Relaxed structures: P63/mmc CuAlO2(10-10) on F-43m AlAs(100)

2 cells of CuAlO2(10-10) on 4 of AlAs(100), with [1-210] along [001]; the film is strained by +0.3% and +0.0% in the plane and −0.1% along its normal. The learned potential PET-MAD placed the film on the substrate, for up to three pairs of terminations. DFT then relaxed up to 6 Å on each side of the interface, with the rest of the substrate held and the rest of the film rigid, and the same atoms of each slab alone.

The interface (60 Al, 28 As, 32 Cu and 64 O atoms), relaxed in r2SCAN+rVV10:
184
Lattice="4.0073 4.0073 0 -8.0146 8.0146 0 0 0 51.84" pbc="T T F"
As -2.002 3.728 6.676
As 2.004 4.293 6.678
As -6.01 7.735 6.676
As -2.003 8.3 6.678
Al 2.007 2.007 6.854
Al -2.001 6.014 6.854
Al -4.006 4.005 8.147
Al 0 4.005 8.148
Al -8.013 8.013 8.147
Al -4.008 8.012 8.148
As 0.015 2 9.598
As -3.993 6.007 9.598
As -0.015 6.009 9.597
As -4.022 10.016 9.597
Al -2.004 2.004 11.01
Al 2.004 2.004 11.01
Al -6.011 6.011 11.01
Al -2.004 6.011 11.01
As -2.004 4.007 12.427
As 2.004 4.007 12.427
As -6.011 8.015 12.427
As -2.004 8.015 12.427
Al 0 0 13.844
Al -4.007 4.007 13.844
Al 0 4.007 13.844
Al -4.007 8.015 13.844
As 0 2.004 15.261
As -4.007 6.011 15.261
As 0 6.011 15.261
As -4.007 10.018 15.261
Al -2.004 2.004 16.677
Al 2.004 2.004 16.677
Al -6.011 6.011 16.677
Al -2.004 6.011 16.677
As -2.004 4.007 18.094
As 2.004 4.007 18.094
As -6.011 8.015 18.094
As -2.004 8.015 18.094
Al 0.007 3.949 19.5
Al -4.007 4.009 19.484
Al -4.014 8.076 19.5
Al 0 0.002 19.553
As 0.079 5.975 20.836
As -4.084 6.051 20.836
As 0.029 1.999 21.009
As -4.034 10.027 21.009
Al -2.003 6.013 22.071
Al 1.996 5.891 22.387
Al -6.001 6.142 22.386
Al 2.005 2.007 22.527
As -2.294 4.097 23.555
As -1.716 7.934 23.552
As 2.185 4.03 24.01
As -6.192 7.999 24.01
Al -0.11 4.31 24.454
Al -3.898 7.717 24.456
Cu -1.988 6.019 25.059
Cu -0.007 7.988 25.314
O -0.47 4.5 26.201
O -3.54 7.521 26.201
O -5.333 5.347 26.394
O 1.318 6.678 26.396
Al -1.153 3.1 27.203
Al 0.96 5.117 27.195
Al -4.971 6.905 27.194
Al -2.858 8.924 27.203
Cu -0.002 0.002 28.043
O -1.31 1.33 27.956
Cu 2.002 2.005 28.044
O 0.678 3.326 27.968
O -4.688 8.699 27.966
O -2.702 10.695 27.958
O -1.694 3.72 28.847
O 0.306 5.69 28.839
O -4.317 6.334 28.84
O -2.318 8.305 28.848
Cu -3.016 5.018 28.93
Cu -0.995 7.008 28.93
Al -1.995 1.998 29.639
Al 0.019 3.993 29.633
Al -4.03 8.033 29.633
Al -2.016 10.028 29.639
Cu 0.996 1.002 30.443
O -0.32 2.321 30.449
Cu 3.008 3.01 30.443
O -3.692 9.706 30.45
O 1.692 4.327 30.451
O -5.703 7.699 30.451
O -2.687 2.689 31.272
Cu -4.009 4.01 31.282
O -0.68 4.691 31.273
O -5.332 5.331 31.273
Cu -2.005 6.013 31.279
O -3.331 7.336 31.275
Al -1.004 3.008 32.09
Al 1 5.012 32.09
Al -5.011 7.015 32.091
Al -3.008 9.019 32.091
Cu -0.001 0.005 32.908
Cu 2.003 2.008 32.908
O 0.681 3.321 32.908
O 2.685 5.324 32.908
O -6.696 6.704 32.908
O -4.692 8.708 32.908
O -1.686 3.698 33.724
Cu -3.006 5.014 33.725
O 0.318 5.702 33.724
O -4.327 6.327 33.726
Cu -1.003 7.017 33.725
O -2.324 8.33 33.726
Al -2.006 2.006 34.542
Al -0.002 4.01 34.542
Al -6.013 6.013 34.543
Al -4.009 8.017 34.543
Cu 1.001 1.006 35.36
O -0.321 2.319 35.36
Cu 3.005 3.01 35.36
O 1.683 4.323 35.36
O -5.694 7.706 35.36
O -3.69 9.71 35.36
O -2.688 2.696 36.176
Cu -4.008 4.012 36.177
O -0.684 4.7 36.176
Cu -2.004 6.015 36.177
O -3.326 7.328 36.178
O -1.322 9.332 36.178
Al -1.004 3.008 36.994
Al 1 5.012 36.994
Al -5.011 7.015 36.995
Al -3.008 9.019 36.995
Cu -0.001 0.005 37.812
Cu 2.003 2.008 37.812
O 0.681 3.321 37.812
O 2.685 5.324 37.812
O -6.696 6.704 37.812
O -4.692 8.708 37.812
O -1.686 3.698 38.629
Cu -3.006 5.014 38.629
O 0.318 5.702 38.629
O -4.327 6.327 38.63
Cu -1.003 7.017 38.629
O -2.324 8.33 38.63
Al -2.006 2.006 39.446
Al -0.002 4.01 39.446
Al -6.013 6.013 39.447
Al -4.009 8.017 39.447
Cu 1.002 1.007 40.265
O -0.326 2.33 40.262
Cu 3.005 3.01 40.265
O 1.677 4.333 40.262
O -5.689 7.694 40.262
O -3.685 9.697 40.262
O -2.698 2.7 41.094
Cu -4.007 4.012 41.105
O -0.695 4.704 41.094
O -5.319 5.32 41.095
Cu -2.004 6.016 41.105
O -3.316 7.324 41.095
Al -1.021 3.025 41.905
Al 0.983 5.028 41.905
Al -4.996 7 41.906
Al -2.992 9.003 41.906
Cu -0.001 0.004 42.666
O -1.32 1.319 42.662
Cu 2.002 2.008 42.666
O 0.684 3.323 42.662
O -6.7 6.701 42.663
O -4.697 8.704 42.663
Cu -3.008 5.013 43.538
Cu -1.004 7.016 43.538
O -1.678 3.682 43.641
O 0.325 5.686 43.641
O -4.339 6.341 43.643
O -2.335 8.345 43.643
Al -1.858 1.857 44.349
Al 0.146 3.861 44.349
Al -6.163 6.163 44.349
Al -4.16 8.166 44.349
Cu 0.999 1.006 45.188
O -0.318 2.32 45.163
Cu 3.003 3.01 45.188
O 1.685 4.324 45.163
O -5.7 7.704 45.165
O -3.697 9.707 45.165

The strained slab of P63/mmc CuAlO2(10-10) alone (32 Al, 32 Cu and 64 O atoms), relaxed in r2SCAN+rVV10:
128
Lattice="4.0073 4.0073 0 -8.0146 8.0146 0 0 0 32" pbc="T T F"
O -2.691 2.698 6.612
Cu -4.007 4.014 6.614
O -0.688 4.702 6.612
O -5.323 5.33 6.613
Cu -2.004 6.018 6.614
O -3.32 7.334 6.613
Al -1.153 3.164 7.43
Al 0.85 5.167 7.43
Al -4.858 6.868 7.431
Al -2.854 8.872 7.43
O -1.329 1.335 8.134
O 0.675 3.339 8.134
O -6.686 6.693 8.135
O -4.682 8.697 8.135
Cu 0 0.007 8.253
Cu 2.004 2.011 8.253
O -1.688 3.699 9.107
Cu -3.005 5.016 9.108
O 0.316 5.702 9.107
O -4.322 6.333 9.108
Cu -1.001 7.02 9.108
O -2.319 8.337 9.108
Al -1.985 1.992 9.863
Al 0.019 3.995 9.863
Al -6.029 6.036 9.864
Al -4.026 8.04 9.864
Cu 1.003 1.009 10.674
O -0.308 2.318 10.674
Cu 3.006 3.012 10.674
O 1.696 4.322 10.674
O -5.702 7.713 10.675
O -3.698 9.717 10.674
O -2.68 2.688 11.506
Cu -4.007 4.014 11.504
O -0.676 4.691 11.506
O -5.334 5.34 11.506
Cu -2.003 6.018 11.504
O -3.331 7.344 11.506
Al -1.002 3.012 12.322
Al 1.002 5.016 12.322
Al -5.009 7.019 12.323
Al -3.005 9.023 12.323
Cu 0.002 0.009 13.141
O -1.32 1.321 13.141
Cu 2.005 2.012 13.141
O 0.683 3.325 13.141
O -6.693 6.708 13.141
O -4.69 8.712 13.141
O -1.684 3.702 13.957
Cu -3.004 5.018 13.958
O 0.32 5.706 13.957
O -4.325 6.331 13.958
Cu -1 7.021 13.958
O -2.322 8.334 13.958
Al -2.003 2.01 14.774
Al 0 4.014 14.774
Al -6.011 6.018 14.776
Al -4.007 8.021 14.776
Cu 1.003 1.01 15.593
O -0.318 2.323 15.593
Cu 3.007 3.014 15.593
O 1.685 4.327 15.593
O -5.691 7.71 15.593
O -3.688 9.714 15.593
O -2.686 2.7 16.409
Cu -4.006 4.016 16.41
O -0.682 4.704 16.409
O -5.327 5.329 16.41
Cu -2.002 6.019 16.41
O -3.323 7.332 16.41
Al -1.002 3.012 17.227
Al 1.002 5.016 17.227
Al -5.009 7.019 17.228
Al -3.005 9.023 17.228
Cu 0.002 0.009 18.045
O -1.32 1.321 18.045
Cu 2.005 2.012 18.045
O 0.683 3.325 18.045
O -6.693 6.708 18.045
O -4.69 8.712 18.045
O -1.684 3.702 18.861
Cu -3.004 5.018 18.862
O 0.32 5.706 18.861
O -4.325 6.331 18.862
Cu -1 7.021 18.862
O -2.322 8.334 18.862
Al -2.003 2.01 19.678
Al 0 4.014 19.678
Al -6.011 6.018 19.68
Al -4.007 8.021 19.68
Cu 1.004 1.011 20.498
O -0.324 2.334 20.495
Cu 3.008 3.014 20.498
O 1.68 4.337 20.495
O -5.687 7.698 20.494
O -3.683 9.701 20.494
O -2.696 2.704 21.326
Cu -4.005 4.016 21.337
O -0.692 4.708 21.326
O -5.317 5.324 21.328
Cu -2.002 6.02 21.337
O -3.313 7.328 21.328
Al -1.019 3.029 22.138
Al 0.985 5.032 22.138
Al -4.993 7.003 22.139
Al -2.99 9.007 22.139
Cu 0.001 0.008 22.898
O -1.317 1.323 22.895
Cu 2.005 2.012 22.898
O 0.686 3.327 22.895
O -6.698 6.705 22.895
O -4.694 8.709 22.895
Cu -3.006 5.017 23.771
Cu -1.002 7.02 23.771
O -1.676 3.686 23.873
O 0.328 5.69 23.873
O -4.336 6.345 23.875
O -2.333 8.349 23.875
Al -1.856 1.861 24.581
Al 0.148 3.865 24.581
Al -6.161 6.167 24.582
Al -4.157 8.17 24.582
Cu 1.002 1.01 25.421
O -0.316 2.324 25.395
Cu 3.005 3.014 25.421
O 1.688 4.328 25.395
O -5.698 7.708 25.397
O -3.695 9.711 25.397

The interface (60 Al, 28 As, 32 Cu and 64 O atoms), relaxed in r2SCAN+rVV10:
184
Lattice="4.0073 4.0073 0 -8.0146 8.0146 0 0 0 53.76" pbc="T T F"
As -2.001 3.984 7.085
As -6.008 7.992 7.085
Al -3.483 4.006 8.878
Al -0.526 4.009 8.882
Al -7.49 8.014 8.878
Al -4.533 8.017 8.882
As 0.004 2.005 10.194
As -4.003 6.012 10.194
As 0 6.012 10.196
As -4.007 10.019 10.196
Al 2.004 2.027 11.625
Al -2.004 6.035 11.625
Al 2.005 5.987 11.623
Al -2.003 9.994 11.623
As -2.004 4.007 13.034
As 2.004 4.007 13.034
As -6.011 8.015 13.034
As -2.004 8.015 13.034
Al 0 0 14.451
Al -4.007 4.007 14.451
Al 0 4.007 14.451
Al -4.007 8.015 14.451
As 0 2.004 15.868
As -4.007 6.011 15.868
As 0 6.011 15.868
As -4.007 10.018 15.868
Al -2.004 2.004 17.285
Al 2.004 2.004 17.285
Al -6.011 6.011 17.285
Al -2.004 6.011 17.285
As -2.004 4.007 18.702
As 2.004 4.007 18.702
As -6.011 8.015 18.702
As -2.004 8.015 18.702
Al 0 0 20.118
Al -4.007 4.007 20.118
Al 0 4.007 20.118
Al -4.007 8.015 20.118
As 0.069 6.01 21.471
As 0.068 1.96 21.578
As -4.133 6.048 21.551
As -4.022 9.998 21.553
Al -1.995 6.124 22.716
Al 2.037 5.837 22.937
Al -5.948 9.834 23.067
Al -2.12 10.088 23.078
As -1.981 4.074 23.92
As 2.031 3.825 24.393
As -2.046 7.978 24.37
As -5.986 7.915 24.759
As -3.851 4.405 25.44
Al -0.124 4.269 25.53
Al -3.816 6.978 25.875
Al -0.193 0.383 26.008
As -1.091 2.499 26.873
Al 0.318 6.355 26.888
O -3.446 7.067 27.665
O -4.096 11.73 27.73
O -1.401 9.146 27.938
Cu -2.746 10.402 27.933
Cu -4.771 8.463 27.962
O -6.07 9.782 27.951
Al -1.591 7.428 28.602
Al 0.276 1.503 28.697
Al 2.394 3.297 28.79
Al -3.857 5.556 28.777
O -2.104 5.786 29.426
O 0.646 3.172 29.548
Cu -0.711 4.486 29.467
O 2.614 5.032 29.511
Cu 1.293 6.427 29.456
O 0.021 7.849 29.571
O -2.379 8.108 30.307
O -7.068 8.785 30.343
O -4.426 6.197 30.393
Cu -5.747 7.492 30.372
Cu -3.685 9.415 30.359
O -4.993 10.729 30.409
Al 1.278 2.449 31.18
Al 3.293 4.444 31.177
Al -2.705 6.462 31.152
Al -0.714 8.457 31.169
O -0.405 2.129 31.982
Cu -1.72 3.452 31.956
O 1.613 4.126 31.989
O -3.029 4.78 31.976
Cu 0.295 5.448 31.954
O -1.025 6.766 31.971
O -3.395 7.141 32.804
Cu -4.718 8.453 32.81
O -1.397 9.134 32.801
O -6.045 9.767 32.805
Cu -2.715 10.454 32.812
O -4.031 11.774 32.809
Al 0.29 1.438 33.621
Al 2.294 3.442 33.621
Al -3.717 5.446 33.62
Al -1.713 7.449 33.62
O 0.61 3.131 34.438
Cu -0.71 4.446 34.438
O 2.614 5.134 34.438
O -2.032 5.758 34.438
Cu 1.294 6.449 34.438
O -0.028 7.762 34.438
O -4.399 6.136 35.254
Cu -5.719 7.451 35.255
O -2.395 8.139 35.254
O -7.04 8.764 35.256
Cu -3.715 9.454 35.255
O -5.037 10.768 35.256
Al 1.292 2.44 36.073
Al 3.296 4.444 36.073
Al -2.715 6.447 36.072
Al -0.711 8.451 36.072
O -0.392 2.129 36.89
Cu -1.712 3.444 36.89
O 1.612 4.133 36.89
O -3.034 4.756 36.89
Cu 0.292 5.447 36.89
O -1.03 6.76 36.89
O -3.397 7.138 37.706
Cu -4.717 8.453 37.707
O -1.393 9.141 37.706
O -6.038 9.766 37.708
Cu -2.714 10.456 37.707
O -4.035 11.769 37.708
Al 0.29 1.438 38.525
Al 2.294 3.442 38.525
Al -3.717 5.446 38.524
Al -1.713 7.449 38.524
O 0.61 3.131 39.342
Cu -0.71 4.446 39.342
O 2.614 5.134 39.342
O -2.032 5.758 39.342
Cu 1.294 6.449 39.342
O -0.028 7.762 39.342
O -4.399 6.136 40.158
Cu -5.719 7.451 40.159
O -2.395 8.139 40.158
O -7.04 8.764 40.16
Cu -3.715 9.454 40.159
O -5.037 10.768 40.16
Al 1.292 2.44 40.977
Al 3.296 4.444 40.977
Al -2.715 6.447 40.976
Al -0.711 8.451 40.976
O -0.387 2.117 41.792
Cu -1.711 3.444 41.795
O 1.616 4.12 41.792
O -3.039 4.767 41.792
Cu 0.292 5.448 41.795
O -1.035 6.771 41.792
O -3.407 7.141 42.624
Cu -4.717 8.453 42.635
O -1.404 9.145 42.624
O -6.029 9.761 42.625
Cu -2.713 10.457 42.635
O -4.025 11.765 42.625
Al 0.306 1.422 43.436
Al 2.31 3.426 43.436
Al -3.734 5.462 43.435
Al -1.73 7.466 43.435
O 0.605 3.127 44.193
Cu -0.711 4.445 44.196
O 2.609 5.131 44.193
O -2.029 5.76 44.192
Cu 1.293 6.449 44.196
O -0.025 7.764 44.192
Cu -5.721 7.45 45.068
Cu -3.717 9.454 45.068
O -4.391 6.12 45.171
O -2.387 8.123 45.171
O -7.051 8.778 45.173
O -5.048 10.782 45.173
Al 1.142 2.589 45.88
Al 3.146 4.593 45.88
Al -2.567 6.298 45.879
Al -0.563 8.302 45.879
O -0.399 2.126 46.695
Cu -1.713 3.444 46.718
O 1.605 4.13 46.695
O -3.031 4.758 46.693
Cu 0.29 5.447 46.718
O -1.028 6.761 46.693
